Relaxed point defects in Sc2NiSi2 (C2/m)

Each is one defect in a periodic cell, named by the atoms that it adds and removes. Nearby atoms may have rearranged, and its site needn't be the most stable one. Unless it was free, the lattice is the bulk crystal's, which may come from another functional.

One Sc vacancy (Ni10Sc19Si20, net moment 3.5 μB), relaxed in r2SCAN:
49
Lattice="4.4389 0 -8.33 9.7263 0 -0.0153 -4.8632 -9.9501 0.0077" pbc="T T T"
Sc 5.819 -7.943 -7.459
Sc 10.628 -5.917 -7.479
Sc 5.765 -4.033 -7.471
Sc 10.682 -2.007 -7.466
Si 8.687 -7.965 -7.31
Si 3.741 -5.999 -7.31
Si 8.605 -3.951 -7.318
Si 3.824 -1.985 -7.302
Si 8.733 0 -7.313
Sc 2.994 -7.984 -5.61
Sc 7.888 -5.974 -5.612
Sc 3.025 -3.976 -5.605
Sc 7.857 -1.966 -5.618
Sc 3.076 0 -5.589
Ni 0.146 -7.925 -5.26
Ni 5.025 -5.989 -5.332
Ni 9.888 -3.962 -5.34
Ni 5.009 -2.025 -5.268
Ni 9.909 0 -5.318
Si 5.926 0 -4.763
Si 5.985 -7.965 -4.705
Si 1.119 -5.951 -4.709
Si 5.982 -3.999 -4.717
Si 10.849 -1.985 -4.713
Si -1.536 -7.962 -3.586
Si 3.337 -5.966 -3.617
Si 8.201 -3.984 -3.625
Si 3.328 -1.988 -3.594
Si 8.175 0 -3.646
Ni 4.268 -7.966 -3.014
Ni -0.581 -5.982 -2.998
Ni 4.282 -3.968 -3.005
Ni 9.131 -1.984 -3.021
Ni 4.256 0 -2.929
Sc 11.155 0 -2.756
Sc 1.429 -7.959 -2.734
Sc 6.291 -5.97 -2.712
Sc 1.428 -3.98 -2.705
Sc 6.292 -1.991 -2.741
Si 5.538 -7.958 -1.015
Si 0.658 -5.987 -1.012
Si 5.521 -3.963 -1.02
Si 0.675 -1.992 -1.007
Si 5.595 0 -1.006
Sc 3.527 -5.978 -0.858
Sc -1.336 -3.972 -0.85
Sc 8.471 0 -0.868
Sc -1.347 -8.006 -0.84
Sc 3.516 -1.944 -0.847

One Ni vacancy (Ni9Sc20Si20, net moment 5.9 μB), relaxed in r2SCAN:
49
Lattice="4.4389 0 -8.33 9.7263 0 -0.0153 -4.8632 -9.9501 0.0077" pbc="T T T"
Sc 5.788 -7.957 -7.453
Sc 10.649 -5.975 -7.484
Sc 5.785 -3.975 -7.477
Sc 10.651 -1.993 -7.46
Sc 5.798 0 -7.508
Si 8.634 -7.96 -7.32
Si 3.773 -5.959 -7.305
Si 8.636 -3.991 -7.312
Si 3.771 -1.99 -7.312
Si 8.647 0 -7.301
Sc 3.009 -7.956 -5.618
Sc 7.876 -5.979 -5.596
Sc 3.012 -3.971 -5.588
Sc 7.873 -1.994 -5.626
Sc 3.068 0 -5.557
Ni 0.156 -7.967 -5.305
Ni 5.02 -5.976 -5.321
Ni 9.883 -3.974 -5.329
Ni 5.019 -1.983 -5.313
Ni 9.889 0 -5.288
Si 5.997 0 -4.794
Si 5.987 -7.965 -4.705
Si 1.102 -5.967 -4.708
Si 5.965 -3.983 -4.715
Si 10.85 -1.985 -4.713
Si -1.516 -7.996 -3.599
Si 3.326 -5.972 -3.614
Si 8.189 -3.978 -3.621
Si 3.347 -1.954 -3.607
Si 8.148 0 -3.625
Ni 4.276 -7.976 -3.032
Ni -0.597 -5.978 -2.984
Ni 4.266 -3.972 -2.992
Ni 9.139 -1.974 -3.04
Sc 1.381 -7.99 -2.733
Sc 6.286 -5.966 -2.731
Sc 1.423 -3.984 -2.724
Sc 6.245 -1.961 -2.741
Sc 1.477 0 -2.71
Si 5.52 -7.961 -1.03
Si 0.675 -5.972 -1.011
Si 5.539 -3.978 -1.018
Si 0.656 -1.989 -1.022
Si 5.576 0 -0.95
Sc 3.514 -5.968 -0.858
Sc -1.35 -3.982 -0.85
Sc 8.382 0 -0.88
Sc -1.348 -7.936 -0.82
Sc 3.515 -2.014 -0.828

One Si vacancy (Ni10Sc20Si19, net moment 5.5 μB), relaxed in r2SCAN:
49
Lattice="4.4389 0 -8.33 9.7263 0 -0.0153 -4.8632 -9.9501 0.0077" pbc="T T T"
Sc 5.79 -7.95 -7.49
Sc 10.661 -5.98 -7.481
Sc 5.797 -3.97 -7.473
Sc 10.653 -2 -7.498
Si 8.626 -7.978 -7.316
Si 3.785 -5.961 -7.335
Si 8.648 -3.989 -7.342
Si 3.763 -1.973 -7.308
Sc 5.767 0 -7.282
Si 8.628 0 -7.332
Sc 3.071 -7.924 -5.604
Sc 7.875 -5.962 -5.617
Sc 3.012 -3.988 -5.609
Sc 7.934 -2.026 -5.611
Sc 12.691 0 -5.602
Ni 5.05 -5.935 -5.35
Ni 9.913 -4.015 -5.358
Ni 9.904 0 -5.41
Ni 0.124 -7.958 -5.292
Ni 4.987 -1.993 -5.3
Si 5.936 -7.952 -4.707
Si 1.138 -5.999 -4.708
Si 6.001 -3.951 -4.716
Si 10.8 -1.998 -4.715
Si 8.28 0 -3.65
Si -1.539 -7.972 -3.613
Si 3.361 -5.975 -3.618
Si 8.224 -3.975 -3.625
Si 3.324 -1.978 -3.621
Ni -0.574 -5.981 -3.029
Ni 4.289 -3.969 -3.036
Ni 4.204 0 -2.981
Ni 4.269 -7.955 -2.938
Ni 9.132 -1.996 -2.946
Sc 1.397 -8.025 -2.802
Sc 6.261 -1.925 -2.81
Sc 6.291 -5.981 -2.727
Sc 1.427 -3.969 -2.719
Sc 11.129 0 -2.745
Si 5.541 -3.967 -1.053
Si 5.552 -7.977 -0.982
Si 0.678 -5.984 -1.046
Si 0.689 -1.973 -0.974
Si 5.517 0 -1.039
Sc -1.348 -7.959 -0.852
Sc 3.525 -5.985 -0.86
Sc -1.338 -3.965 -0.852
Sc 3.515 -1.991 -0.859
Sc 8.372 0 -0.901
